Relaxed structures from a DFT study of C on N's site in InAl7N8 (Cm)

They can include metastable forms and reference structures, such as a clean host or a free molecule. Learned potentials proposed many of the starting structures, and made any amorphous part.

A periodic cell (Al28CIn4N31, charge -1), relaxed in r2SCAN:
64
Lattice="-5.0701 6.3149 5.4776 5.0701 6.3149 -5.4776 -5.1002 6.3149 -5.4806" pbc="T T T"
Al -0.033 11.023 -8.189
N -0.732 9.458 -7.431
Al -2.621 9.461 -7.3
Al -2.524 12.628 -7.325
N -0.6 12.629 -7.3
Al -2.621 15.795 -7.3
N -3.047 6.312 -5.472
C 1.939 6.314 -5.452
In 0.014 9.432 -5.478
N -3.173 9.469 -5.458
N 2.123 9.504 -5.467
In -5.068 12.628 -5.492
N -2.959 12.628 -5.482
N -3.174 15.788 -5.458
Al -0.022 6.313 -5.433
Al -5.119 9.48 -5.445
Al -0.037 12.628 -5.447
Al -5.119 15.775 -5.445
N -0.725 7.78 -4.454
Al -2.592 7.882 -4.523
Al 2.545 7.9 -4.52
N -5.752 10.95 -4.47
Al -2.54 11.041 -4.54
N -0.661 11.145 -4.488
Al -2.54 14.216 -4.54
N -5.752 14.305 -4.47
N -5.73 8.036 -4.448
N -5.729 17.22 -4.448
N -3.188 11.021 -2.751
N -3.188 14.236 -2.751
N -3.195 4.719 -2.698
N 1.892 4.73 -2.688
Al -0.024 4.751 -2.731
Al -5.103 7.919 -2.712
N -3.195 7.908 -2.699
Al -0.024 7.876 -2.732
N 1.892 7.897 -2.688
Al -5.104 11.046 -2.723
Al -0.015 11.061 -2.74
Al -5.104 14.21 -2.723
N -0.718 6.313 -1.958
N -5.802 9.483 -1.953
N -0.697 12.628 -2.011
Al -2.507 3.148 -1.825
N -0.586 3.152 -1.818
Al -2.607 6.313 -1.822
Al -2.507 9.479 -1.826
N -0.586 9.475 -1.817
Al -7.617 12.628 -1.817
N -5.71 12.628 -1.826
Al -2.602 12.629 -1.839
N -3.155 6.313 0.028
N -2.947 9.438 0.01
In -5.056 9.508 0
In -0.089 12.628 -0.012
Al -2.529 4.747 0.958
N -5.731 7.795 0.991
Al -2.53 7.88 0.957
Al -2.526 11.041 0.957
Al -7.662 11.058 0.956
N -5.796 11.162 1.025
Al -5.086 7.88 2.739
N -3.175 4.75 2.761
N -3.175 7.876 2.761

A periodic cell (Al28CIn4N31, charge +1, atomic moments summing to 1.2 μB), relaxed in r2SCAN:
64
Lattice="-5.0701 6.3149 5.4776 5.0701 6.3149 -5.4776 -5.1002 6.3149 -5.4806" pbc="T T T"
Al -0.014 11.036 -8.179
N -0.738 9.472 -7.439
Al -2.625 9.454 -7.287
Al -2.514 12.628 -7.284
N -0.595 12.628 -7.292
Al -2.625 15.803 -7.287
N -2.978 6.313 -5.479
C 1.962 6.313 -5.457
Al -5.113 9.477 -5.456
N -3.171 9.463 -5.451
In -0.005 9.474 -5.49
N 2.106 9.458 -5.468
In -5.089 12.628 -5.491
N -2.981 12.628 -5.464
Al -5.113 15.779 -5.456
N -3.171 15.794 -5.451
Al -0.042 12.628 -5.44
N -0.669 7.787 -4.47
Al -2.564 7.894 -4.519
N -5.718 8.01 -4.452
N -5.768 10.937 -4.486
Al -2.547 11.04 -4.546
N -0.671 11.156 -4.47
Al -2.547 14.217 -4.546
N -5.768 14.319 -4.486
N -5.718 17.245 -4.452
Al 2.596 7.977 -4.412
N -3.177 4.717 -2.706
N 1.892 4.741 -2.671
Al -0.023 4.753 -2.717
Al -5.084 7.905 -2.702
N -3.177 7.91 -2.706
Al -0.023 7.873 -2.717
N 1.892 7.885 -2.671
Al -5.121 11.019 -2.748
N -3.208 11.009 -2.75
Al -0.028 11.056 -2.728
Al -5.121 14.237 -2.748
N -3.207 14.247 -2.75
N -0.716 6.313 -1.963
N -5.808 9.469 -1.962
Al -2.638 12.628 -1.97
N -0.746 12.628 -1.967
N -5.701 12.628 -1.866
Al -2.499 3.151 -1.831
N -0.585 3.152 -1.818
Al -2.599 6.313 -1.825
Al -2.499 9.475 -1.831
N -0.585 9.474 -1.818
Al -7.621 12.628 -1.848
N -3.16 6.313 0.023
In -5.075 9.467 -0.011
N -2.964 9.483 0.009
Al -5.274 12.628 -0.024
In -0.002 12.628 -0.011
Al -2.539 4.745 0.956
N -5.741 7.786 1.008
Al -2.539 7.882 0.956
Al -7.634 11.048 0.959
N -5.739 11.154 1.008
Al -2.474 10.964 1.065
Al -5.098 7.885 2.75
N -3.186 4.751 2.759
N -3.186 7.876 2.76

A periodic cell (Al28CIn4N31, charge +3), relaxed in r2SCAN:
64
Lattice="-5.0701 6.3149 5.4776 5.0701 6.3149 -5.4776 -5.1002 6.3149 -5.4806" pbc="T T T"
Al -0.025 11.019 -8.099
N -0.762 9.444 -7.425
Al 2.548 9.429 -7.284
Al -2.524 12.62 -7.279
N -0.622 12.614 -7.278
Al -2.637 15.793 -7.266
Al -2.638 9.393 -7.246
In 5.034 6.346 -5.477
In -0.038 9.422 -5.455
N 2.079 9.447 -5.461
N -3.018 12.607 -5.467
N -3.231 15.722 -5.471
N -3.202 9.447 -5.44
Al -5.114 9.488 -5.428
Al -0.065 12.646 -5.437
C 2.232 6.29 -5.209
Al -2.576 11.019 -4.559
Al -2.566 14.192 -4.567
N -5.806 10.919 -4.476
N -0.705 11.154 -4.473
N -5.837 14.31 -4.498
N -0.788 7.756 -4.439
Al -2.655 7.937 -4.435
N -5.651 8.026 -4.392
N -5.58 17.211 -4.441
Al 2.695 8.164 -4.315
Al -5.175 14.208 -2.76
N -3.188 4.683 -2.668
N 1.913 4.703 -2.671
Al -0.056 7.844 -2.732
N 1.879 7.872 -2.684
Al -5.169 11.015 -2.733
N -3.238 11.003 -2.739
Al -0.062 11.004 -2.738
N -3.235 14.213 -2.744
Al 0.024 4.684 -2.602
Al -5.09 7.919 -2.596
N -3.209 7.891 -2.647
Al -2.565 12.604 -2.153
N -0.721 6.252 -2.003
Al -7.723 12.594 -1.964
N -0.728 12.609 -1.956
N -5.821 9.489 -1.864
N -5.844 12.619 -1.943
N -0.611 3.116 -1.788
Al -2.61 6.293 -1.812
N -0.637 9.436 -1.819
Al -2.56 9.461 -1.788
N -3.974 12.514 -0.062
Al -5.886 12.618 -0.078
N -3.191 6.288 0.016
In -0.032 6.297 0.004
Al -0.046 9.388 -0.017
N -3.039 9.478 0.046
N -7.946 12.567 0.015
In -5.209 9.752 0.177
Al -2.579 4.745 0.937
Al -2.62 7.85 0.929
N -5.762 7.842 0.993
Al -8.023 10.948 0.98
Al -2.321 10.721 1.174
N -3.239 4.695 2.741
Al -5.12 7.883 2.732
N -3.237 7.87 2.753

A periodic cell (Al28CIn4N31, atomic moments summing to 0.6 μB), relaxed in r2SCAN:
64
Lattice="-5.0701 6.3149 5.4776 5.0701 6.3149 -5.4776 -5.1002 6.3149 -5.4806" pbc="T T T"
Al -0.03 11.025 -8.191
N -0.743 9.464 -7.437
Al -2.632 9.457 -7.299
Al -2.523 12.627 -7.321
N -0.6 12.626 -7.3
Al -2.632 15.797 -7.298
Al -5.123 9.482 -5.451
N -3.174 9.463 -5.458
In 0.008 9.46 -5.486
N 2.113 9.504 -5.469
In -5.082 12.625 -5.497
N -2.972 12.626 -5.485
Al -5.122 15.77 -5.451
N -3.173 15.79 -5.457
C 1.971 6.312 -5.416
Al -0.045 12.627 -5.445
N -0.691 7.779 -4.472
Al -2.579 7.887 -4.525
Al 2.56 7.948 -4.488
N -5.727 8.029 -4.455
N -5.767 10.946 -4.479
Al -2.553 11.041 -4.546
N -0.676 11.154 -4.474
Al -2.553 14.211 -4.545
N -5.766 14.306 -4.48
N -5.726 17.222 -4.455
N -3.209 11.011 -2.751
N -3.208 14.241 -2.75
N -3.187 4.716 -2.71
N 1.889 4.73 -2.69
Al -0.024 4.752 -2.73
Al -5.101 7.913 -2.714
N -3.188 7.906 -2.71
Al -0.024 7.872 -2.73
N 1.888 7.894 -2.689
Al -5.122 11.025 -2.741
Al -0.038 11.056 -2.728
Al -5.121 14.227 -2.741
N -0.723 6.312 -1.968
N -5.814 9.473 -1.958
N -0.759 12.626 -1.973
N -5.706 12.627 -1.851
Al -2.666 12.625 -1.9
Al -2.511 3.151 -1.825
N -0.592 3.155 -1.821
Al -2.61 6.311 -1.825
Al -2.511 9.471 -1.825
N -0.593 9.468 -1.82
Al -7.624 12.627 -1.835
N -3.167 6.312 0.023
N -2.957 9.434 0.008
In -5.062 9.479 -0.008
N -8.082 12.627 -0.001
Al -5.182 12.628 -0.01
In -0.049 12.625 0.002
Al -2.543 4.752 0.952
N -5.747 7.785 1.004
Al -2.543 7.872 0.952
Al -2.508 10.991 0.988
Al -7.648 11.051 0.953
N -5.761 11.16 1.005
Al -5.108 7.882 2.75
N -3.192 4.755 2.761
N -3.193 7.869 2.761

A periodic cell (Al28CIn4N31, charge +2, atomic moments summing to 0.6 μB), relaxed in r2SCAN:
64
Lattice="-5.0701 6.3149 5.4776 5.0701 6.3149 -5.4776 -5.1002 6.3149 -5.4806" pbc="T T T"
Al -0.025 11.01 -8.112
N -0.757 9.439 -7.416
Al -2.637 9.406 -7.26
Al 2.544 9.43 -7.278
Al -2.528 12.616 -7.288
N -0.62 12.609 -7.278
Al -2.636 15.783 -7.278
In 5.025 6.33 -5.452
N 2.082 9.457 -5.457
N -3.018 12.604 -5.472
N -3.22 15.72 -5.47
In -0.029 9.422 -5.448
Al -5.114 9.484 -5.424
N -3.2 9.454 -5.445
Al -0.065 12.644 -5.432
C 2.261 6.28 -5.203
Al -2.563 14.182 -4.557
N -5.805 10.919 -4.475
Al -2.575 11.024 -4.55
N -0.704 11.152 -4.467
N -5.834 14.306 -4.501
N -0.803 7.77 -4.428
Al -2.662 7.936 -4.436
N -5.64 8.035 -4.384
Al 2.678 8.084 -4.379
N -5.579 17.192 -4.431
Al -5.175 14.208 -2.764
N -3.181 4.684 -2.673
N 1.911 4.702 -2.681
Al -0.051 7.846 -2.733
N 1.884 7.872 -2.692
Al -5.169 11.018 -2.732
N -3.238 11.003 -2.738
Al -0.074 11.009 -2.726
N -3.235 14.209 -2.739
Al 0.019 4.682 -2.619
Al -5.096 7.924 -2.596
N -3.212 7.889 -2.64
Al -2.609 12.602 -2.053
N -0.721 6.252 -2.002
Al -7.732 12.595 -1.955
N -5.865 12.623 -1.972
N -5.819 9.496 -1.856
N -0.745 12.607 -1.94
N -0.614 3.117 -1.785
Al -2.612 6.292 -1.806
N -0.638 9.435 -1.809
Al -2.566 9.46 -1.779
N -3.973 12.5 -0.148
Al -5.826 12.657 -0.106
N -3.189 6.29 0.025
In -0.032 6.298 0.004
Al -0.039 9.394 -0.002
N -3.048 9.47 0.049
N -7.943 12.575 0.011
In -5.213 9.764 0.191
Al -2.579 4.738 0.944
Al -2.621 7.863 0.936
N -5.761 7.832 0.998
Al -7.947 10.948 0.976
Al -2.348 10.803 1.106
N -3.248 4.696 2.747
Al -5.133 7.875 2.741
N -3.246 7.871 2.758

A periodic cell (Al28CIn4N31, charge +2, atomic moments summing to 1.8 μB), relaxed in r2SCAN:
64
Lattice="-5.0701 6.3149 5.4776 5.0701 6.3149 -5.4776 -5.1002 6.3149 -5.4806" pbc="T T T"
Al -0.019 11.039 -8.176
N -0.74 9.472 -7.443
Al -2.623 9.45 -7.287
Al -2.506 12.628 -7.304
N -0.594 12.628 -7.291
Al -2.623 15.806 -7.287
N -2.957 6.313 -5.472
Al -0.345 6.313 -5.453
Al -5.11 9.491 -5.465
N -3.174 9.468 -5.454
In -0.008 9.482 -5.492
N 2.1 9.497 -5.478
In -5.086 12.628 -5.494
N -2.978 12.628 -5.481
Al -5.11 15.765 -5.465
N -3.174 15.788 -5.454
C 1.973 6.313 -5.423
Al -0.039 12.628 -5.437
Al -2.548 11.045 -4.554
Al -2.548 14.211 -4.554
N -0.69 7.81 -4.459
Al -2.58 7.91 -4.508
N -5.731 8.015 -4.46
N -5.763 10.94 -4.473
N -0.676 11.161 -4.464
N -5.763 14.316 -4.473
N -5.731 17.242 -4.46
Al 2.598 8.07 -4.421
N -3.187 4.714 -2.706
N 1.893 4.742 -2.698
Al -0.026 4.753 -2.718
Al -5.089 7.902 -2.698
N -3.187 7.912 -2.706
Al -0.026 7.874 -2.718
N 1.893 7.884 -2.698
Al -5.112 11.021 -2.735
N -3.196 11.02 -2.734
Al -0.014 11.043 -2.731
Al -5.112 14.236 -2.735
N -3.196 14.236 -2.734
N -0.718 6.313 -1.966
N -5.81 9.47 -1.965
Al -2.558 12.628 -2.031
N -0.708 12.628 -1.965
Al -2.496 3.16 -1.832
N -0.582 3.158 -1.818
Al -2.604 6.313 -1.828
Al -2.496 9.466 -1.832
N -0.583 9.469 -1.817
Al -7.622 12.628 -1.849
N -5.681 12.628 -1.836
N -3.159 6.313 0.021
N -2.97 9.443 -0.001
In -5.078 9.46 -0.014
In -10.159 12.628 -0.008
Al -2.535 4.765 0.957
N -5.746 7.781 1.014
Al -2.535 7.861 0.957
Al -7.651 11.031 0.97
N -5.76 11.132 1.019
Al -2.472 10.871 1.057
Al -5.084 7.898 2.746
N -3.176 4.752 2.76
N -3.177 7.874 2.76

A periodic cell (Al28CIn4N31, charge -1), relaxed in r2SCAN:
64
Lattice="-5.0701 6.3149 5.4776 5.0701 6.3149 -5.4776 -5.1002 6.3149 -5.4806" pbc="T T T"
Al -0.031 11.022 -8.21
N -0.74 9.441 -7.457
Al -2.623 9.486 -7.313
Al -2.486 12.63 -7.304
C -0.545 12.631 -7.289
Al -2.623 15.777 -7.314
N -2.976 6.317 -5.467
Al -5.112 9.489 -5.45
N -3.161 9.485 -5.458
In -0.015 9.511 -5.504
N 2.099 9.481 -5.471
N -3.015 12.632 -5.462
Al -5.113 15.773 -5.45
N -3.161 15.779 -5.459
In -5.093 6.316 -5.438
Al -0.027 6.317 -5.448
N 1.924 6.316 -5.446
Al -0.029 12.632 -5.423
N -0.66 7.795 -4.493
Al -2.536 7.905 -4.532
Al 2.531 7.903 -4.513
N -5.761 8.04 -4.489
N -5.749 10.949 -4.469
Al -2.553 11.067 -4.52
Al -2.553 14.197 -4.52
N -5.749 14.314 -4.469
N -5.761 17.223 -4.489
N -0.678 11.162 -4.423
N -3.163 4.682 -2.74
Al -0.043 4.758 -2.738
N 1.864 4.75 -2.719
Al -5.101 7.926 -2.733
Al -0.043 7.875 -2.737
N 1.864 7.882 -2.718
N -3.163 7.953 -2.74
Al -5.1 11.049 -2.729
N -3.186 11.046 -2.704
Al -0.017 11.069 -2.698
Al -5.1 14.213 -2.729
N -3.186 14.219 -2.704
N -0.774 6.317 -1.99
N -5.811 9.507 -1.98
N -0.708 12.632 -1.928
Al -2.498 3.154 -1.825
N -0.581 3.164 -1.81
Al -2.7 6.317 -1.834
Al -2.499 9.48 -1.826
N -0.582 9.469 -1.81
Al -7.589 12.631 -1.822
N -5.668 12.631 -1.817
Al -2.596 12.632 -1.817
In -0.018 6.317 -0.045
In -5.085 9.438 -0.026
N -2.971 9.466 0.007
N -3.123 6.316 0.064
Al -7.606 11.044 0.945
Al -2.528 4.737 0.965
Al -2.528 7.895 0.965
Al -2.539 11.044 0.964
N -5.73 11.153 0.984
N -5.749 7.785 1.056
N -3.174 4.756 2.775
Al -5.087 7.879 2.779
N -3.174 7.878 2.776

A periodic cell (Al28CIn4N31, charge +1, atomic moments summing to 1.2 μB), relaxed in r2SCAN:
64
Lattice="-5.0701 6.3149 5.4776 5.0701 6.3149 -5.4776 -5.1002 6.3149 -5.4806" pbc="T T T"
Al -0.019 10.937 -8.279
N -0.749 9.462 -7.436
Al -2.64 12.631 -7.356
Al -2.639 9.469 -7.305
Al -2.639 15.794 -7.305
C -0.565 12.631 -7.215
N -2.987 6.317 -5.473
N 1.912 6.317 -5.453
Al -5.113 9.49 -5.463
N -3.168 9.477 -5.453
In -0.006 9.483 -5.478
N 2.1 9.487 -5.472
N -2.961 12.631 -5.494
Al -5.112 15.773 -5.463
N -3.168 15.786 -5.453
Al -0.039 6.317 -5.441
N -0.675 7.789 -4.476
Al -2.546 7.891 -4.54
Al 2.521 7.902 -4.543
N -5.769 8.021 -4.503
N -5.736 10.945 -4.462
Al -2.541 11.048 -4.52
Al -2.541 14.215 -4.52
N -5.736 14.318 -4.462
N -5.769 17.241 -4.503
N -0.67 11.148 -4.43
Al -5.089 8.011 -2.802
N -3.194 4.724 -2.717
N 1.879 4.738 -2.734
Al -0.04 4.751 -2.736
N -3.194 7.909 -2.717
Al -0.04 7.883 -2.736
N 1.879 7.895 -2.735
N -3.188 11.035 -2.713
Al -5.093 11.055 -2.722
Al -0.016 11.065 -2.698
Al -5.093 14.208 -2.722
N -3.187 14.228 -2.713
N -0.723 6.317 -1.967
N -5.819 9.486 -1.958
N -0.719 12.632 -1.952
Al -2.503 3.154 -1.818
N -0.586 3.17 -1.816
Al -2.616 6.317 -1.81
Al -2.503 9.479 -1.819
N -0.586 9.464 -1.816
Al -7.593 12.632 -1.825
N -5.671 12.632 -1.813
Al -2.604 12.631 -1.825
In -0.003 6.316 -0.015
In -5.076 9.465 0
N -2.97 9.461 0.005
In -10.162 12.631 -0.009
N -3.109 6.317 0.061
Al -5.038 6.316 0.167
Al -2.549 11.047 0.934
Al -7.616 11.057 0.937
Al -2.519 4.732 0.972
N -5.74 7.8 1.047
Al -2.519 7.902 0.972
N -5.745 11.16 1.002
N -3.173 4.757 2.772
Al -5.086 7.884 2.78
N -3.173 7.877 2.771

A periodic cell (Al28CIn4N31, charge +3), relaxed in r2SCAN:
64
Lattice="-5.0701 6.3149 5.4776 5.0701 6.3149 -5.4776 -5.1002 6.3149 -5.4806" pbc="T T T"
Al 0.08 10.882 -8.354
N -0.728 9.493 -7.432
Al -2.56 12.63 -7.256
Al -2.614 9.525 -7.244
C -0.328 12.63 -7.196
Al -2.614 15.734 -7.244
In -5.055 6.315 -5.471
N -2.949 6.315 -5.471
Al -5.084 9.464 -5.479
In 0.012 9.52 -5.47
N 2.117 9.472 -5.459
In -5.087 12.63 -5.481
Al -5.084 15.795 -5.479
Al -0.005 6.315 -5.437
N 1.928 6.315 -5.448
N -3.172 9.466 -5.447
N -2.902 12.63 -5.385
N -3.171 15.793 -5.447
Al -0.689 12.63 -5.197
Al -2.473 7.906 -4.586
N -0.61 7.791 -4.478
Al 2.529 7.838 -4.52
N -5.772 8.023 -4.514
N -5.772 17.236 -4.514
N -5.667 10.935 -4.428
Al -2.636 10.963 -4.421
N -5.667 14.324 -4.428
Al -2.636 14.296 -4.42
N -0.777 11.059 -4.343
Al -4.99 8.063 -2.876
N -3.124 4.646 -2.812
N -3.124 7.984 -2.811
Al -0.025 4.759 -2.72
N 1.92 4.781 -2.685
N 1.92 7.849 -2.685
Al -0.025 7.871 -2.72
Al -0.018 11.049 -2.67
N -3.192 11.026 -2.63
Al -5.065 11.058 -2.644
Al -5.064 14.202 -2.644
N -3.192 14.233 -2.63
Al -2.674 6.315 -2.085
N -5.798 9.451 -1.954
N -0.788 6.315 -1.924
N -0.685 12.63 -1.94
Al -2.454 3.157 -1.812
N -0.551 3.184 -1.795
N -0.551 9.446 -1.795
Al -2.454 9.473 -1.812
Al -7.568 12.63 -1.811
N -5.67 12.63 -1.794
Al -2.573 12.63 -1.795
N -4.301 6.315 -0.911
In -5.058 9.424 0.007
N -2.953 9.473 0.018
Al -7.543 11.039 0.891
Al -2.541 11.107 0.957
N -5.68 11.153 0.999
N -5.847 7.886 1.135
Al -2.349 4.365 1.209
Al -2.349 8.265 1.209
N -3.16 4.734 2.798
Al -5.089 7.896 2.808
N -3.16 7.896 2.798

A periodic cell (Al28CIn4N31, charge +3, atomic moments summing to 1.2 μB), relaxed in r2SCAN:
64
Lattice="-5.0701 6.3149 5.4776 5.0701 6.3149 -5.4776 -5.1002 6.3149 -5.4806" pbc="T T T"
Al 0.04 10.852 -8.299
N -0.739 9.437 -7.42
Al -2.552 12.63 -7.332
C -0.358 12.63 -7.282
Al -2.617 9.512 -7.245
Al -2.618 15.748 -7.245
N -2.953 6.315 -5.47
Al -5.084 9.463 -5.468
In 0.018 9.511 -5.469
N 2.122 9.471 -5.46
In -5.051 12.63 -5.499
Al -5.084 15.796 -5.468
In -5.056 6.315 -5.448
Al -0.012 6.315 -5.432
N 1.928 6.315 -5.446
N -3.172 9.467 -5.448
N -2.819 12.63 -5.433
N -3.172 15.793 -5.447
Al -0.695 12.63 -5.168
Al -2.485 7.905 -4.579
N -0.621 7.792 -4.472
Al 2.529 7.845 -4.527
N -5.772 8.028 -4.489
N -5.772 17.231 -4.489
N -5.656 10.951 -4.434
Al -2.618 10.952 -4.426
N -5.656 14.309 -4.434
Al -2.618 14.307 -4.426
N -0.76 11.053 -4.335
N -3.143 4.644 -2.803
N -3.143 7.986 -2.803
Al -5.03 8.092 -2.821
Al -0.03 4.752 -2.721
N 1.909 4.767 -2.698
Al -0.03 7.878 -2.721
N 1.909 7.863 -2.698
Al -0.011 11.048 -2.657
N -3.185 11.033 -2.641
Al -5.06 11.074 -2.644
Al -5.06 14.185 -2.644
N -3.185 14.226 -2.641
Al -2.676 6.315 -2.09
N -0.788 6.315 -1.926
N -5.809 9.507 -1.943
N -0.679 12.63 -1.926
Al -2.456 3.157 -1.813
N -0.553 3.181 -1.786
N -0.553 9.449 -1.786
Al -2.456 9.473 -1.812
Al -7.566 12.63 -1.808
N -5.667 12.63 -1.789
Al -2.566 12.63 -1.792
N -4.343 6.315 -0.958
In -5.052 9.433 0.008
N -2.948 9.474 0.018
Al -7.555 11.04 0.898
Al -2.541 11.099 0.951
N -5.691 11.153 1.005
N -5.83 7.891 1.143
Al -2.34 4.369 1.205
Al -2.341 8.261 1.205
N -3.159 4.74 2.792
Al -5.081 7.896 2.82
N -3.159 7.89 2.792

A periodic cell (Al28CIn4N31, atomic moments summing to 0.6 μB), relaxed in r2SCAN:
64
Lattice="-5.0701 6.3149 5.4776 5.0701 6.3149 -5.4776 -5.1002 6.3149 -5.4806" pbc="T T T"
Al -0.063 10.956 -8.213
N -0.75 9.419 -7.435
Al -2.574 12.631 -7.371
Al -2.631 9.465 -7.306
C -0.539 12.632 -7.258
Al -2.631 15.798 -7.306
In -5.097 6.316 -5.455
N -2.986 6.317 -5.469
N 1.913 6.316 -5.453
Al -5.117 9.488 -5.451
N -3.167 9.479 -5.453
In -0.012 9.489 -5.486
N 2.1 9.486 -5.475
N -2.949 12.632 -5.508
Al -5.117 15.775 -5.451
N -3.167 15.784 -5.453
Al -0.042 6.317 -5.444
N -0.676 7.79 -4.476
Al -2.552 7.895 -4.53
Al 2.527 7.906 -4.539
N -5.767 8.031 -4.485
N -5.735 10.955 -4.471
Al -2.534 11.055 -4.528
Al -2.534 14.208 -4.528
N -5.735 14.308 -4.471
N -5.766 17.232 -4.485
N -0.663 11.156 -4.429
N -3.201 4.715 -2.72
N 1.877 4.737 -2.734
Al -0.04 4.751 -2.736
N -3.201 7.919 -2.72
Al -0.04 7.882 -2.735
N 1.877 7.896 -2.734
Al -5.133 7.993 -2.737
N -3.183 11.04 -2.718
Al -5.097 11.06 -2.725
Al -0.016 11.068 -2.698
Al -5.097 14.204 -2.725
N -3.183 14.223 -2.718
N -0.735 6.316 -1.975
N -5.82 9.529 -1.958
N -0.713 12.631 -1.936
Al -2.507 3.159 -1.826
N -0.586 3.168 -1.812
Al -2.638 6.317 -1.82
Al -2.506 9.475 -1.826
N -0.586 9.466 -1.812
Al -7.591 12.632 -1.823
N -5.67 12.632 -1.815
Al -2.6 12.632 -1.825
In 0.015 6.317 -0.032
In -5.082 9.459 -0.009
N -2.97 9.462 0.002
Al -5.051 6.317 0.112
N -3.11 6.317 0.058
Al -2.543 11.042 0.939
Al -7.622 11.053 0.948
Al -2.517 4.737 0.964
N -5.733 7.793 1.048
Al -2.517 7.897 0.965
N -5.746 11.158 1.001
N -3.174 4.759 2.768
Al -5.086 7.881 2.78
N -3.174 7.874 2.768

A periodic cell (Al28CIn4N31, charge +2, atomic moments summing to 0.5 μB), relaxed in r2SCAN:
64
Lattice="-5.0701 6.3149 5.4776 5.0701 6.3149 -5.4776 -5.1002 6.3149 -5.4806" pbc="T T T"
In -0.034 12.63 -10.943
Al -0.056 10.9 -8.229
Al -2.86 12.63 -7.627
N -0.752 9.432 -7.42
Al -2.639 9.46 -7.319
Al -2.639 15.799 -7.319
C -1.133 12.63 -6.74
N -2.502 12.63 -5.769
N 1.903 6.315 -5.469
N -3.174 9.485 -5.467
In 0.01 9.46 -5.472
N 2.113 9.495 -5.5
N -3.174 15.775 -5.467
Al -0.064 6.315 -5.447
Al -5.117 9.485 -5.446
Al -5.117 15.774 -5.446
Al 2.514 7.92 -4.589
N -0.719 7.785 -4.484
Al -2.581 7.88 -4.548
N -5.781 8.009 -4.457
N -5.708 10.967 -4.478
Al -2.443 10.99 -4.54
N -5.708 14.293 -4.478
Al -2.443 14.269 -4.54
N -5.78 17.25 -4.457
N -0.606 11.104 -4.369
Al -0.085 4.704 -2.762
N 1.811 4.673 -2.821
Al -0.085 7.926 -2.762
Al -5.126 8.044 -2.752
N 1.811 7.957 -2.821
N -3.174 11.046 -2.766
N -3.174 14.213 -2.766
N -3.239 4.747 -2.703
N -3.239 7.883 -2.703
Al -5.087 11.065 -2.724
Al -5.087 14.195 -2.723
Al 0.011 11.053 -2.648
N -0.683 6.315 -1.98
N -5.822 9.512 -1.943
N -0.709 12.63 -1.934
Al -2.512 3.152 -1.838
N -0.601 3.163 -1.791
Al -2.609 6.315 -1.807
Al -2.511 9.478 -1.838
N -0.601 9.466 -1.791
Al -7.58 12.63 -1.826
N -5.661 12.63 -1.818
Al -2.594 12.63 -1.847
N -3.119 6.315 0.049
In 0.016 6.315 -0.037
N -2.957 9.45 -0.023
In -5.06 9.484 0.006
N -8.08 12.63 -0.007
Al -5.006 6.315 0.303
Al -2.556 11.025 0.889
Al -7.651 11.064 0.93
Al -2.514 4.733 0.962
Al -2.514 7.897 0.962
N -5.789 11.16 0.994
N -5.676 7.84 1.108
N -3.151 4.759 2.768
Al -5.059 7.891 2.829
N -3.151 7.87 2.768

A periodic cell (Al28CIn4N31, charge +5), relaxed in r2SCAN:
64
Lattice="-5.0701 6.3149 5.4776 5.0701 6.3149 -5.4776 -5.1002 6.3149 -5.4806" pbc="T T T"
N -0.849 13.557 -9.453
C -0.751 12.3 -8.982
Al 0.142 10.778 -8.142
N -0.729 9.439 -7.362
Al -2.605 9.46 -7.304
Al -2.905 12.627 -7.292
Al -2.661 15.812 -7.273
N -2.944 6.343 -5.453
N 1.865 6.306 -5.457
N -2.955 12.638 -5.464
Al -5.097 15.787 -5.453
Al -0.075 6.334 -5.445
N 2.218 9.4 -5.402
N -3.168 9.476 -5.434
In 0.071 9.451 -5.427
In -5.115 12.716 -5.404
N -3.196 15.83 -5.414
Al 2.38 7.803 -4.454
Al -2.499 7.912 -4.515
Al -2.524 11.072 -4.487
Al -2.552 14.239 -4.505
N -0.654 7.798 -4.431
N -5.712 10.931 -4.442
N -0.65 11.124 -4.438
N -5.748 14.41 -4.41
N -5.776 17.53 -4.373
Al -0.076 4.79 -2.752
Al -4.935 8.225 -2.759
N -3.128 4.709 -2.658
N 1.852 4.734 -2.708
N -3.153 7.932 -2.683
Al -0.075 7.917 -2.678
N 1.829 7.906 -2.658
N -3.183 11.036 -2.7
Al -0.007 11.05 -2.687
Al -5.077 11.093 -2.691
Al -5.079 14.209 -2.682
N -3.183 14.247 -2.699
N -5.834 9.522 -1.953
N -0.756 12.67 -2.048
N -0.698 6.332 -1.903
Al -2.462 3.113 -1.777
N -0.568 3.184 -1.833
Al -2.577 6.319 -1.781
Al -2.471 9.531 -1.784
N -0.583 9.516 -1.758
Al -7.55 12.638 -1.845
N -5.662 12.645 -1.813
Al -2.642 12.645 -1.825
Al 0.128 3.497 -0.173
In -5.064 9.508 -0.004
N -2.941 9.495 0.032
N -3.119 6.311 0.068
Al -4.929 6.319 0.474
Al -2.71 11.075 0.947
Al -2.49 4.689 1.006
N -5.738 7.835 1.001
Al -2.512 7.942 0.997
Al -7.603 11.064 0.966
N -5.749 11.178 1
Al -5.077 7.944 2.737
N -3.173 4.769 2.782
N -3.176 7.884 2.781
In -4.915 6.459 5.194
